Relaxed point defects in VCu3Te4 (P-43m)

Each is one defect in a periodic cell, named by the atoms that it adds and removes. Nearby atoms may have rearranged, and its site needn't be the most stable one. Unless it was free, the lattice is the bulk crystal's, which may come from another functional.

One Te vacancy (Cu18Te23V6, charge +1, atomic moments summing to 0.9 μB), loosely relaxed in r2SCAN:
47
Lattice="-5.9053 -5.9053 5.9053 -5.9053 5.9053 5.9053 -5.9053 0 -11.8107" pbc="T T T"
Cu -6.175 -0.274 -8.624
Te -10.294 -1.472 -7.378
Te -7.395 1.506 -7.38
V -11.781 0.01 -5.87
Cu -8.837 0.016 -5.881
V -5.885 0.017 -5.889
Cu -11.775 2.922 -5.889
Te -13.279 -1.473 -4.386
Te -7.366 -1.468 -4.41
Te -10.295 1.488 -4.393
Cu -11.771 0.004 -2.926
Cu -5.894 0.02 -2.949
Te -7.378 -4.407 -1.486
Te -10.3 -1.472 -1.458
Te -4.428 -1.472 -1.485
Te -13.259 1.509 -1.498
Te -7.374 1.486 -1.472
Te -10.29 4.426 -1.48
Cu -14.498 -0.264 -0.278
Cu -8.844 -5.874 -0.003
Cu -11.8 -2.932 0.009
Cu -5.902 -2.941 0.003
V -11.776 0.018 0.022
Cu -8.838 0.011 0.016
V -5.9 0.004 0.01
Cu -2.982 0.014 0.001
Cu -11.789 2.97 0.014
Cu -5.9 2.965 0.006
Te -10.313 -4.405 1.485
Te -13.272 -1.478 1.514
Te -7.371 -1.469 1.497
Te -10.307 1.495 1.496
Te -4.414 1.489 1.49
Te -7.395 4.435 1.471
Cu -11.794 0.022 2.965
Cu -5.89 0.007 2.971
Te -7.447 -4.442 4.357
Te -10.32 -1.463 4.436
Te -4.438 4.393 4.372
Te -7.367 1.472 4.451
Cu -6.155 -2.743 5.655
V -6.01 5.82 5.816
V -11.811 0.009 5.905
Cu -8.848 0.007 5.929
Te -10.323 1.491 7.392
Te -7.446 4.364 7.361
Cu -11.809 0.008 8.819

One Cu vacancy (Cu17Te24V6, charge -1), relaxed in r2SCAN:
47
Lattice="-5.9053 -5.9053 5.9053 -5.9053 5.9053 5.9053 -5.9053 0 -11.8107" pbc="T T T"
Cu -5.916 0.01 -8.887
Te -10.34 -1.485 -7.372
Te -7.382 1.484 -7.386
Cu -11.826 -2.969 -5.88
V -11.818 -0.004 -5.892
Cu -8.857 0.005 -5.906
V -5.9 -0.006 -5.92
Te -10.314 -4.501 -4.5
Te -13.29 -1.47 -4.399
Te -7.376 -1.491 -4.442
Te -10.332 1.484 -4.43
Cu -5.905 0.001 -2.968
Cu -11.799 0.013 -2.928
Te -10.29 -1.496 -1.507
Te -4.425 -1.472 -1.482
Te -7.381 1.479 -1.494
Te -10.328 4.436 -1.513
Te -16.233 -1.414 -1.412
Te -13.303 1.406 -1.409
Cu -5.905 -2.953 -0.002
Cu -11.801 -2.931 0
V -11.763 0 -0.003
Cu -8.855 0.008 -0.009
V -5.906 0.002 -0.001
Cu -2.952 0.009 0.001
V -0.049 0 0.002
Cu -11.788 2.936 -0.029
Cu -5.907 2.956 -0.001
Te -13.292 -1.414 1.409
Te -10.321 -4.431 1.467
Te -7.385 -1.472 1.479
Te -1.52 -1.499 1.503
Te -10.287 1.502 1.492
Te -4.425 1.48 1.485
Te -7.396 4.426 1.471
Cu -11.779 -0.023 2.919
Cu -5.903 0.004 2.961
Te -7.423 -4.4 4.407
Te -10.318 -1.481 4.434
Te -13.269 1.462 4.4
Te -7.391 1.474 4.431
Cu -14.761 0.003 5.881
V -11.811 -0.008 5.905
Cu -8.857 0.004 5.923
Cu -5.914 2.973 5.901
Te -10.347 1.464 7.402
Cu -11.835 -0.02 8.888

One V vacancy (Cu18Te24V5, charge -5), relaxed in r2SCAN:
47
Lattice="-5.9053 -5.9053 5.9053 -5.9053 5.9053 5.9053 -5.9053 0 -11.8107" pbc="T T T"
Cu -5.901 -0.007 -9.007
Te -10.346 -1.506 -7.366
Te -7.349 1.432 -7.408
Cu -8.866 0.008 -5.906
V -5.905 -0.005 -5.883
Te -10.362 1.533 -4.475
Te -7.405 -1.499 -4.416
Te -10.221 -4.315 -4.317
Cu -11.805 0.008 -2.978
Cu -5.91 -0.012 -2.944
Te -7.402 -4.427 -1.508
Te -10.324 -1.488 -1.502
Te -13.297 1.433 -1.455
Te -7.409 1.5 -1.506
Te -10.357 4.453 -1.506
Te -4.401 -1.442 -1.435
Cu -11.812 -2.959 0.001
Cu -5.903 -2.957 -0.006
Cu -14.908 0.007 -0.001
V -11.782 0.002 0.009
Cu -8.858 0.008 -0.002
V -5.942 -0.001 -0.009
Cu -2.787 -0.004 -0.007
Cu -11.809 2.952 -0.005
Cu -5.906 2.952 0.001
Cu -8.855 5.893 -0.003
Te -13.312 -1.447 1.433
Te -4.408 1.427 1.437
Te -10.308 -4.428 1.502
Te -7.393 -1.493 1.499
Te -10.304 1.502 1.5
Te -7.354 4.452 1.5
Te -1.608 -1.588 1.609
Cu -11.803 -0.011 2.939
Cu -5.902 0.007 2.965
Te -7.492 -4.313 4.306
Te -10.311 -1.49 4.416
Te -7.341 1.533 4.459
Cu -5.903 -3.075 5.901
V -11.813 0 5.887
Cu -8.842 0.015 5.898
V -5.905 -0.008 5.902
Cu -5.904 3.17 5.902
Te -7.366 -1.506 7.358
Te -10.355 1.436 7.397
Cu -11.808 0.003 8.993
Te -10.198 -1.578 10.198

One V vacancy (Cu18Te24V5, charge -4, atomic moments summing to 0.7 μB), relaxed in r2SCAN:
47
Lattice="-5.9053 -5.9053 5.9053 -5.9053 5.9053 5.9053 -5.9053 0 -11.8107" pbc="T T T"
Te -7.453 -1.541 -10.234
Cu -5.918 0.007 -8.932
Te -7.375 1.462 -7.383
Cu -8.867 0.006 -5.905
V -5.907 -0.003 -5.886
Te -10.358 1.518 -4.463
Te -10.312 -4.418 -4.411
Te -7.409 -1.492 -4.416
Cu -11.808 0.003 -2.976
Cu -5.908 -0.014 -2.945
Te -16.113 -1.577 -1.601
Te -7.402 -4.428 -1.516
Te -10.328 -1.491 -1.496
Te -13.287 1.457 -1.476
Te -7.405 1.493 -1.503
Te -10.352 4.449 -1.496
Te -4.394 -1.444 -1.442
Cu -11.806 -2.956 0.013
Cu -5.904 -2.955 -0.015
Cu -14.846 0 -0.038
V -11.796 0.002 0.002
Cu -8.857 0.002 -0.004
V -5.929 0.003 -0.004
Cu -2.844 0.01 0.014
Cu -11.809 2.955 0.001
Cu -5.91 2.957 -0.002
Cu -8.855 5.903 0
Te -13.312 -1.457 1.44
Te -10.308 -4.431 1.509
Te -7.388 -1.495 1.494
Te -10.306 1.492 1.493
Te -4.42 1.451 1.454
Te -7.342 4.464 1.505
Cu -11.804 -0.015 2.936
Cu -5.903 0.007 2.963
Te -7.455 -4.338 4.357
Te -10.308 -1.49 4.415
Te -4.428 -1.5 4.426
Te -7.347 1.52 4.457
Cu -5.903 -3.024 5.899
V -11.809 0.005 5.881
Cu -8.847 0.012 5.901
V -5.904 -0.022 5.905
Cu -5.897 3.114 5.897
Te -7.384 -1.501 7.374
Te -10.348 1.452 7.39
Cu -11.795 0.014 8.971

One interstitial Te atom (Cu18Te25V6, charge -2), loosely relaxed in r2SCAN:
49
Lattice="-5.9053 -5.9053 5.9053 -5.9053 5.9053 5.9053 -5.9053 0 -11.8107" pbc="T T T"
Cu -6.063 -0.108 -8.85
Te -7.363 1.622 -7.48
Cu -8.919 0.197 -6.065
V -5.857 0.136 -5.997
Te -10.694 -4.455 -4.478
Te -7.396 -1.097 -4.483
Te -10.382 1.509 -4.463
Cu -11.785 -0.032 -2.982
Cu -5.817 0.166 -2.943
Te -13.296 1.47 -1.651
Te -10.23 -1.476 -1.595
Te -10.317 4.414 -1.557
Te -4.462 -1.494 -1.541
Te -7.377 1.515 -1.471
Te -7.358 -4.475 -1.158
Cu -11.717 -2.852 -0.101
Cu -2.996 -0.013 -0.072
Cu -14.826 0.004 -0.006
Cu -8.862 -0.003 -0.041
V -5.904 -0.01 -0.022
V -11.848 0.055 0.046
Cu -5.877 2.95 0.005
Cu -11.823 3.055 0.003
Cu -5.787 -2.921 0.121
Cu -8.913 5.769 0.101
Te -10.262 -4.319 1.43
Te -13.267 -1.633 1.46
Te -7.388 -1.466 1.467
Te -10.16 1.497 1.485
Te -4.405 1.454 1.459
Te -7.38 4.322 1.539
Te -13.493 1.728 1.67
Cu -5.894 -0.009 2.931
Cu -11.795 -0.006 2.997
Te -7.476 -4.457 4.295
Te -10.28 -1.53 4.409
Te -4.406 -1.48 4.395
Te -7.403 1.453 4.377
Te -4.415 4.366 4.403
Cu -6.051 -2.908 5.749
V -6.038 5.84 5.82
Cu -8.868 0.002 5.885
V -5.916 -0.011 5.865
Cu -5.958 2.952 5.858
V -11.755 -0.082 6.005
Te -7.51 4.352 7.334
Te -7.4 -1.467 7.351
Te -10.265 1.435 7.471
Cu -11.806 -0.06 8.861

One interstitial Te atom (Cu18Te25V6, charge -1, atomic moments summing to 2.8 μB), loosely relaxed in r2SCAN:
49
Lattice="-5.9053 -5.9053 5.9053 -5.9053 5.9053 5.9053 -5.9053 0 -11.8107" pbc="T T T"
Cu -6.058 -0.091 -8.835
Te -7.402 1.601 -7.448
Cu -8.925 0.117 -6.061
V -5.879 0.121 -5.968
Te -10.366 1.496 -4.484
Te -10.661 -4.426 -4.44
Te -7.428 -1.166 -4.448
Cu -11.767 -0.039 -3.017
Cu -5.817 0.117 -2.946
Te -13.325 1.5 -1.701
Te -10.229 -1.523 -1.601
Te -16.21 -1.47 -1.467
Te -4.442 -1.488 -1.529
Te -7.381 1.494 -1.489
Te -10.336 4.395 -1.526
Te -7.391 -4.445 -1.179
Cu -11.739 -2.894 -0.074
Cu -2.994 0.001 -0.051
V -0.14 -0.047 -0.071
Cu -14.806 0.04 0.003
V -11.836 0.044 0.038
Cu -8.852 -0.008 -0.043
V -5.9 0.003 -0.019
Cu -11.827 3.029 0.015
Cu -5.884 2.952 -0.034
Cu -5.796 -2.912 0.098
Cu -8.905 5.768 0.102
Te -4.411 1.478 1.449
Te -10.258 -4.343 1.452
Te -13.357 -1.682 1.492
Te -7.384 -1.459 1.461
Te -10.108 1.559 1.533
Te -7.351 4.342 1.539
Te -13.42 1.626 1.622
Cu -5.902 0.007 2.921
Cu -11.818 0.001 2.983
Te -7.475 -4.452 4.309
Te -10.314 -1.482 4.385
Te -4.429 -1.49 4.361
Te -7.404 1.476 4.37
Cu -6.028 -2.919 5.751
V -5.922 -0.003 5.841
Cu -8.862 0.008 5.876
Cu -5.936 2.96 5.854
V -11.753 -0.059 6.011
Te -7.392 -1.469 7.334
Te -7.485 4.364 7.34
Te -10.259 1.468 7.453
Cu -11.79 -0.014 8.863

One interstitial Cu atom (Cu19Te24V6, charge +1), relaxed in r2SCAN:
49
Lattice="-5.9053 -5.9053 5.9053 -5.9053 5.9053 5.9053 -5.9053 0 -11.8107" pbc="T T T"
Te -7.375 -1.463 -10.324
Cu -5.89 -0.009 -8.838
Te -7.394 1.451 -7.375
V -11.801 -5.893 -5.89
Cu -8.871 -0.025 -5.904
V -5.922 -0.025 -5.882
Cu -11.809 2.966 -5.905
Te -10.326 -4.383 -4.371
Te -7.436 -1.491 -4.368
Te -10.322 1.481 -4.435
Te -4.423 1.459 -4.416
Cu -11.779 -0.027 -2.98
Cu -5.901 -0.012 -2.942
Te -7.434 -4.381 -1.484
Te -10.324 -1.495 -1.489
Te -4.41 -1.476 -1.483
Te -16.216 -1.443 -1.457
Te -13.278 1.455 -1.532
Te -7.381 1.484 -1.491
Te -10.354 4.394 -1.442
Cu -11.787 -2.978 -0.018
Cu -5.899 -2.94 -0.008
Cu -14.724 0.038 0.037
V -11.808 -0.015 -0.007
Cu -8.832 -0.023 -0.035
V -5.9 0.001 -0.001
Cu -2.949 0.005 0.001
Cu -11.855 2.908 0.041
Cu -5.903 2.961 -0.008
Cu -8.863 5.901 -0.003
Te -13.284 -1.533 1.468
Te -7.379 -1.477 1.483
Te -10.283 1.452 1.462
Te -4.417 1.49 1.472
Te -7.376 4.44 1.478
Cu -13.466 1.65 1.665
Cu -11.855 0.031 2.911
Cu -5.901 0.01 2.944
Te -7.378 -4.425 4.433
Te -4.43 -1.48 4.408
Te -10.359 -1.446 4.397
Te -7.379 1.492 4.415
Cu -5.903 -2.94 5.904
V -11.82 0.01 5.893
Cu -8.856 0.007 5.886
V -5.909 0.001 5.896
Te -7.397 -1.475 7.376
Te -10.331 1.479 7.368
Cu -11.804 0.011 8.859

One interstitial V atom (Cu18Te24V7, charge +5), relaxed in r2SCAN:
49
Lattice="-5.9053 -5.9053 5.9053 -5.9053 5.9053 5.9053 -5.9053 0 -11.8107" pbc="T T T"
Cu -5.978 -0.103 -8.791
Te -7.437 1.44 -7.363
Cu -11.717 -2.974 -5.915
V -8.855 -2.957 -5.898
Cu -8.851 -0.143 -5.906
V -11.807 -0.006 -5.893
V -5.905 -0.003 -5.919
Cu -2.947 -0.007 -5.862
Cu -11.705 2.945 -5.95
Te -10.274 1.436 -4.453
Te -4.457 1.476 -4.449
Te -10.317 -4.42 -4.302
Te -7.386 -1.522 -4.291
Cu -11.741 -0.09 -3.02
Cu -5.865 0.081 -2.873
Te -13.309 1.493 -1.604
Te -4.406 -1.475 -1.483
Te -16.184 -1.429 -1.502
Te -7.414 1.507 -1.46
Te -7.425 -4.424 -1.431
Te -10.374 -1.488 -1.396
Te -10.324 4.401 -1.429
Cu -11.914 -2.953 0.039
Cu -5.905 -2.932 -0.002
Cu -8.854 0.015 0.006
V -5.904 0.006 -0.003
Cu -2.951 0.012 -0.01
Cu -14.764 0.109 -0.001
Cu -11.894 2.933 0.004
Cu -5.906 2.971 0.001
V -11.829 0.006 0.051
Te -7.401 -1.477 1.477
Te -13.342 -1.427 1.5
Te -10.344 1.468 1.483
Te -4.394 1.505 1.455
Te -7.372 4.431 1.513
Cu -5.935 0.07 2.867
Cu -11.841 0.036 2.982
Te -4.41 -1.522 4.292
Te -7.367 -4.433 4.422
Te -10.34 -1.477 4.397
Te -7.344 1.467 4.441
V -11.811 -0.013 5.907
Cu -8.856 -0.01 5.862
Te -7.381 -1.506 7.333
Te -10.286 1.483 7.331
Te -7.346 4.406 7.298
Cu -11.773 0.041 8.827
V -11.797 -0.001 11.763

One interstitial V atom (Cu18Te24V7, charge +3), relaxed in r2SCAN:
49
Lattice="-5.9053 -5.9053 5.9053 -5.9053 5.9053 5.9053 -5.9053 0 -11.8107" pbc="T T T"
Te -7.383 -1.451 -10.319
Cu -5.901 0.011 -8.856
Te -7.395 1.47 -7.362
Cu -11.776 -2.927 -5.905
V -11.812 0.005 -5.892
Cu -8.873 -0.026 -5.901
V -5.909 0 -5.896
Cu -11.789 2.955 -5.857
Te -10.288 -4.378 -4.377
Te -7.418 -1.507 -4.387
Te -10.312 1.465 -4.388
Te -4.434 1.474 -4.418
Cu -11.804 -0.029 -2.956
Cu -5.911 -0.017 -2.941
Te -7.435 -4.384 -1.499
Te -10.3 -1.523 -1.519
Te -4.411 -1.461 -1.473
Te -7.414 1.482 -1.499
Te -10.326 4.438 -1.486
Te -13.334 1.487 -1.44
V -11.773 -0.078 -0.051
Cu -11.803 -2.954 -0.004
Cu -5.909 -2.934 -0.023
Cu -14.836 -0.034 -0.029
Cu -8.858 -0.018 -0.024
V -5.919 0.01 0.003
Cu -2.956 0.019 0.01
V -0.008 0.005 0.005
Cu -11.785 2.99 -0.023
Cu -5.932 2.958 -0.019
Cu -8.861 5.901 0.003
V -13.218 1.397 1.403
Te -7.395 -1.473 1.487
Te -13.34 -1.445 1.519
Te -10.367 1.482 1.507
Te -4.437 1.501 1.469
Te -7.379 4.456 1.49
Cu -11.794 -0.02 3.013
Cu -5.917 0.029 2.951
Te -10.32 -1.482 4.444
Te -4.43 -1.455 4.404
Te -7.376 1.508 4.45
Te -4.459 4.42 4.405
Te -7.375 -4.406 4.458
V -11.809 0.003 5.911
Cu -8.85 0.016 5.901
Te -7.397 -1.487 7.386
Te -10.339 1.494 7.365
Cu -11.813 0.046 8.857

One interstitial V atom (Cu18Te24V7, charge +4, atomic moments summing to 1.2 μB), relaxed in r2SCAN:
49
Lattice="-5.9053 -5.9053 5.9053 -5.9053 5.9053 5.9053 -5.9053 0 -11.8107" pbc="T T T"
Cu -6.003 -0.13 -8.78
Te -7.433 1.446 -7.373
Cu -11.733 -2.98 -5.915
V -8.857 -2.962 -5.9
Cu -8.852 -0.118 -5.908
V -11.816 0.007 -5.894
V -5.895 0.008 -5.918
Cu -2.942 0.002 -5.868
Cu -11.71 2.946 -5.939
Te -10.277 1.441 -4.444
Te -10.369 -4.47 -4.295
Te -7.345 -1.474 -4.294
Cu -11.716 -0.119 -3.033
Cu -5.847 0.101 -2.862
Te -13.252 1.445 -1.611
Te -4.411 -1.474 -1.48
Te -16.189 -1.436 -1.505
Te -7.412 1.513 -1.459
Te -7.419 -4.414 -1.444
Te -10.35 -1.513 -1.408
Te -10.322 4.399 -1.429
Cu -11.907 -2.954 0.03
Cu -5.906 -2.938 0.001
V -11.814 -0.017 0.042
Cu -8.855 0.009 0
V -5.906 0.007 -0.001
Cu -2.953 0.007 -0.006
Cu -14.763 0.098 -0.002
Cu -11.88 2.928 0.007
Cu -5.905 2.975 0.001
Te -10.351 -4.409 1.454
Te -7.401 -1.473 1.478
Te -13.337 -1.436 1.504
Te -10.339 1.464 1.486
Te -4.394 1.511 1.454
Te -7.373 4.437 1.513
Cu -5.953 0.092 2.857
Cu -11.839 0.036 2.984
Te -4.456 -1.473 4.295
Te -7.371 -4.439 4.416
Te -10.339 -1.47 4.397
Te -7.353 1.489 4.443
V -11.81 -0.002 5.907
Cu -8.861 0.001 5.866
V -5.907 5.883 5.866
Te -7.385 -1.507 7.33
Te -10.289 1.491 7.345
Te -7.37 4.383 7.307
Cu -11.774 0.04 8.824

One interstitial V atom (Cu18Te24V7, charge +2, atomic moments summing to 2.7 μB), loosely relaxed in r2SCAN:
49
Lattice="-5.9053 -5.9053 5.9053 -5.9053 5.9053 5.9053 -5.9053 0 -11.8107" pbc="T T T"
Cu -5.92 0 -8.865
Te -7.4 1.472 -7.379
V -11.816 0 -5.896
Cu -8.868 -0.015 -5.912
V -5.9 0.005 -5.908
Cu -11.804 2.951 -5.883
Te -10.34 -4.384 -4.392
Te -7.414 -1.478 -4.388
Te -10.312 1.477 -4.412
Te -4.423 1.477 -4.415
Cu -11.791 -0.019 -2.974
Cu -5.894 -0.008 -2.947
Te -7.416 -4.386 -1.475
Te -10.324 -1.503 -1.493
Te -4.412 -1.467 -1.473
Te -13.299 1.481 -1.475
Te -7.399 1.479 -1.503
Te -10.316 4.461 -1.497
Cu -11.804 -2.973 -0.007
Cu -5.89 -2.939 0
Cu -14.828 -0.029 -0.047
V -11.78 -0.045 -0.033
Cu -8.832 -0.027 -0.029
V -5.913 0.004 0.003
Cu -2.96 0.015 0.009
V -0.014 -0.007 -0.007
Cu -5.934 2.944 -0.004
Cu -11.766 3.001 -0.038
Te -13.309 -1.461 1.497
Te -7.383 -1.48 1.493
Te -1.489 -1.469 1.483
V -13.35 1.546 1.548
Te -10.325 1.473 1.482
Te -4.436 1.493 1.475
Te -7.391 4.437 1.492
Cu -11.76 -0.036 3.012
Cu -5.907 0.019 2.954
Te -7.393 -4.415 4.439
Te -4.436 -1.47 4.412
Te -7.383 1.491 4.438
Te -4.465 4.417 4.395
Te -10.312 -1.498 4.467
Cu -5.91 -2.933 5.897
Cu -14.756 0 5.916
V -11.803 -0.011 5.918
Cu -8.846 0.01 5.912
Te -7.397 -1.485 7.399
Te -10.329 1.484 7.384
Cu -11.825 0.028 8.853

Te in place of one Cu atom (Cu17Te25V6, charge +3), relaxed in r2SCAN:
48
Lattice="-5.9053 -5.9053 5.9053 -5.9053 5.9053 5.9053 -5.9053 0 -11.8107" pbc="T T T"
Cu -6.086 -0.066 -8.835
Te -7.404 1.534 -7.348
V -11.83 0.008 -5.882
Cu -8.858 -0.006 -5.9
V -5.89 -0.006 -5.934
Te -7.348 -1.508 -4.455
Te -4.354 1.413 -4.456
Te -10.318 1.54 -4.461
Te -10.744 -4.335 -4.391
Te -13.293 -1.457 -4.339
Cu -11.637 -0.067 -2.988
Cu -5.881 -0.022 -2.99
Te -10.335 4.438 -1.584
Te -10.098 -1.497 -1.539
Te -4.444 -1.505 -1.502
Te -12.921 1.527 -1.518
Te -7.321 1.496 -1.539
Cu -11.598 -3.003 -0.119
Cu -5.907 -2.954 -0.004
Te -14.761 -0.095 0.05
V -11.465 -0.012 0.01
Cu -8.701 0.011 -0.03
V -5.905 -0.007 -0.003
Cu -3.107 0.006 0.022
V -0.35 0.001 -0.013
Cu -5.908 2.966 -0.001
Cu -11.628 2.989 0.072
Te -7.457 4.426 1.402
Te -7.362 -1.5 1.497
Te -1.703 -1.504 1.522
Te -10.079 1.519 1.484
Te -4.48 1.503 1.525
Te -12.758 -1.584 1.599
Cu -5.92 -0.007 2.976
Cu -11.549 0.107 3.014
Te -13.222 1.483 4.346
Te -4.917 4.356 4.313
Te -7.639 -4.389 4.399
Te -4.46 -1.487 4.448
Te -7.444 1.426 4.44
Te -10.25 -1.483 4.512
Cu -6.108 -2.892 5.793
Cu -14.745 0.012 5.766
V -11.808 -0.002 5.906
Cu -8.866 0.033 6.026
Cu -6.101 2.914 6.002
Te -10.385 1.495 7.451
Cu -12.05 0.117 8.792

Te in place of one Cu atom (Cu17Te25V6, charge +1, atomic moments summing to 1.8 μB), loosely relaxed in r2SCAN:
48
Lattice="-5.9053 -5.9053 5.9053 -5.9053 5.9053 5.9053 -5.9053 0 -11.8107" pbc="T T T"
Cu -6.034 -0.058 -8.834
Te -7.429 1.483 -7.35
Cu -8.874 -0.02 -5.881
V -5.901 -0.018 -5.917
Te -4.373 1.431 -4.456
Te -13.31 -1.461 -4.397
Te -7.369 -1.508 -4.428
Te -10.34 1.499 -4.436
Te -10.681 -4.17 -4.218
Cu -11.755 -0.035 -2.965
Cu -5.892 -0.012 -2.977
Te -13.14 1.593 -1.601
Te -10.204 -1.478 -1.525
Te -4.432 -1.494 -1.503
Te -7.347 1.483 -1.512
Te -10.344 4.419 -1.546
Cu -11.676 -3.017 -0.115
Cu -5.908 -2.951 -0.01
V -11.657 0.012 0.009
Cu -8.771 0.013 -0.006
V -5.897 -0.009 -0.009
Cu -3.019 0.013 -0.018
V -0.119 -0.013 -0.008
Cu -11.747 2.968 0.015
Cu -5.898 2.964 -0.014
Te -14.867 -0.049 0.276
Te -7.418 4.433 1.419
Te -7.371 -1.488 1.486
Te -1.593 -1.51 1.477
Te -10.187 1.545 1.475
Te -4.435 1.493 1.482
Te -12.873 -1.691 1.681
Cu -5.902 0.003 2.945
Cu -11.629 0.093 2.994
Te -4.657 4.263 4.232
Te -7.486 -4.415 4.385
Te -4.438 -1.478 4.418
Te -13.254 1.482 4.371
Te -7.407 1.46 4.414
Te -10.262 -1.47 4.472
Cu -6.024 -2.887 5.806
Cu -14.752 -0.008 5.803
V -11.803 0.003 5.897
V -5.924 0.004 5.905
Cu -5.98 2.929 5.931
Cu -8.86 0.038 5.964
Te -10.351 1.501 7.411
Cu -11.897 0.045 8.804

Te in place of one V atom (Cu18Te25V5, charge +1, atomic moments summing to 1.5 μB), loosely relaxed in r2SCAN:
48
Lattice="-5.9053 -5.9053 5.9053 -5.9053 5.9053 5.9053 -5.9053 0 -11.8107" pbc="T T T"
Te -7.495 -1.515 -10.119
Cu -5.903 0.037 -8.868
Te -7.392 1.474 -7.37
Te -10.288 -1.539 -7.336
Cu -11.811 -2.97 -5.86
Cu -8.839 -0.009 -5.901
V -5.907 0.008 -5.877
V -11.765 -0.064 -5.845
Cu -11.695 2.847 -5.824
Te -10.358 -4.513 -4.486
Te -13.29 -1.502 -4.373
Te -7.383 -1.494 -4.417
Te -10.259 1.426 -4.359
Cu -5.964 0.06 -2.963
Cu -11.806 -0.005 -2.928
Te -16.012 -1.565 -1.571
Te -7.37 -4.385 -1.522
Te -10.306 -1.494 -1.478
Te -4.544 -1.431 -1.471
Te -13.277 1.48 -1.467
Te -7.417 1.52 -1.467
Te -10.312 4.483 -1.483
Cu -8.861 -5.811 -0.032
Cu -11.812 -2.939 0.002
Cu -5.939 -2.932 0.037
Cu -14.765 0.013 -0.003
V -11.776 0.006 -0.001
Cu -8.861 0.008 -0.004
V -5.967 0.044 0.038
Cu -11.786 2.975 -0.016
Cu -5.865 2.972 -0.04
Cu -3.045 0.09 0.053
Te -7.376 4.468 1.362
Te -10.33 -4.4 1.498
Te -13.277 -1.451 1.472
Te -7.418 -1.459 1.515
Te -10.297 1.51 1.468
Te -4.463 1.516 1.53
Cu -11.785 0.031 2.932
Cu -5.84 -0.076 2.967
Te -7.464 -4.233 4.382
Te -10.298 -1.442 4.402
Te -7.341 1.352 4.457
Te -7.056 4.704 4.764
V -11.778 0.054 5.856
Cu -8.855 -0.025 5.967
Te -10.294 1.531 7.369
Cu -11.748 0.063 8.787

Te in place of one V atom (Cu18Te25V5, charge -3), loosely relaxed in r2SCAN:
48
Lattice="-5.9053 -5.9053 5.9053 -5.9053 5.9053 5.9053 -5.9053 0 -11.8107" pbc="T T T"
Te -7.667 -1.673 -9.961
Cu -5.929 0.005 -8.945
Te -10.353 -1.499 -7.352
Te -7.354 1.447 -7.381
Cu -8.857 -0.002 -5.902
V -5.91 -0.007 -5.866
Cu -2.967 0.003 -5.918
Te -13.263 -1.496 -4.442
Te -7.409 -1.507 -4.412
Te -10.308 1.48 -4.408
Te -10.223 -4.338 -4.328
Cu -11.807 -0.001 -2.951
Cu -5.919 -0.002 -2.962
Te -15.84 -1.673 -1.722
Te -7.409 -4.433 -1.507
Te -10.316 -1.496 -1.497
Te -4.454 -1.477 -1.482
Te -7.399 1.485 -1.503
Te -10.365 4.463 -1.5
Te -13.256 1.453 -1.434
Cu -5.926 -2.963 -0.013
Cu -11.811 -2.947 0.007
Cu -14.801 0.014 0.002
V -11.748 0 0.021
Cu -8.857 0.01 -0.009
V -5.935 -0.005 -0.009
Cu -3.028 0.039 -0.008
Cu -11.784 2.961 0.021
Cu -5.913 2.956 -0.018
Te -7.405 4.419 1.448
Te -10.323 -4.418 1.495
Te -7.398 -1.488 1.477
Te -13.286 -1.446 1.456
Te -10.288 1.5 1.511
Te -4.459 1.481 1.48
Cu -11.81 0.01 2.941
Cu -5.907 -0.019 2.958
Te -7.622 -4.074 4.202
Te -10.334 -1.47 4.418
Te -7.409 1.467 4.399
Te -6.474 5.285 5.334
Cu -5.911 -3.046 5.908
V -11.827 0.001 5.891
Cu -8.855 0.002 5.916
V -5.916 0.007 5.905
Cu -5.895 2.851 5.894
Te -10.34 1.479 7.373
Cu -11.8 -0.019 8.78

Cu in place of one Te atom (Cu19Te23V6, charge +1), relaxed in r2SCAN:
48
Lattice="-5.9053 -5.9053 5.9053 -5.9053 5.9053 5.9053 -5.9053 0 -11.8107" pbc="T T T"
Te -7.387 -1.467 -10.325
Cu -5.91 0.014 -8.836
Te -7.382 1.505 -7.401
Te -10.318 -1.511 -7.333
Cu -11.806 -2.96 -5.88
V -11.789 -0.003 -5.861
Cu -8.847 0.018 -5.901
V -5.898 0.04 -5.9
Cu -11.786 2.948 -5.859
Cu -10.466 -4.563 -4.543
Te -13.261 -1.504 -4.39
Te -7.37 -1.455 -4.421
Te -10.304 1.48 -4.386
Cu -11.808 0.011 -2.922
Cu -5.899 0.021 -2.94
Te -7.379 -4.393 -1.471
Te -16.254 -1.455 -1.453
Te -4.426 -1.46 -1.465
Te -13.309 1.507 -1.465
Te -7.382 1.486 -1.457
Te -10.306 4.484 -1.503
Te -10.338 -1.463 -1.448
Cu -8.859 -5.857 0.008
Cu -11.848 -2.906 0.032
Cu -5.896 -2.937 0.023
Cu -14.737 0.013 -0.006
V -11.821 0.036 0.027
Cu -8.851 0.004 0.022
V -5.906 0.009 0.029
Cu -2.982 0.02 0.034
Cu -11.79 2.99 -0.01
Cu -5.901 2.967 0.02
Te -10.338 -4.383 1.492
Te -7.379 -1.469 1.514
Te -13.329 -1.42 1.521
Te -10.32 1.508 1.486
Te -4.423 1.493 1.521
Te -7.404 4.45 1.483
Cu -11.798 0.033 2.971
Cu -5.89 -0.001 2.994
Te -7.394 -4.442 4.441
Te -10.323 -1.45 4.451
Te -7.36 1.481 4.474
V -11.814 0.021 5.923
Cu -8.84 0.007 5.947
V -5.968 5.869 5.879
Te -10.316 1.488 7.412
Cu -11.811 0.008 8.846
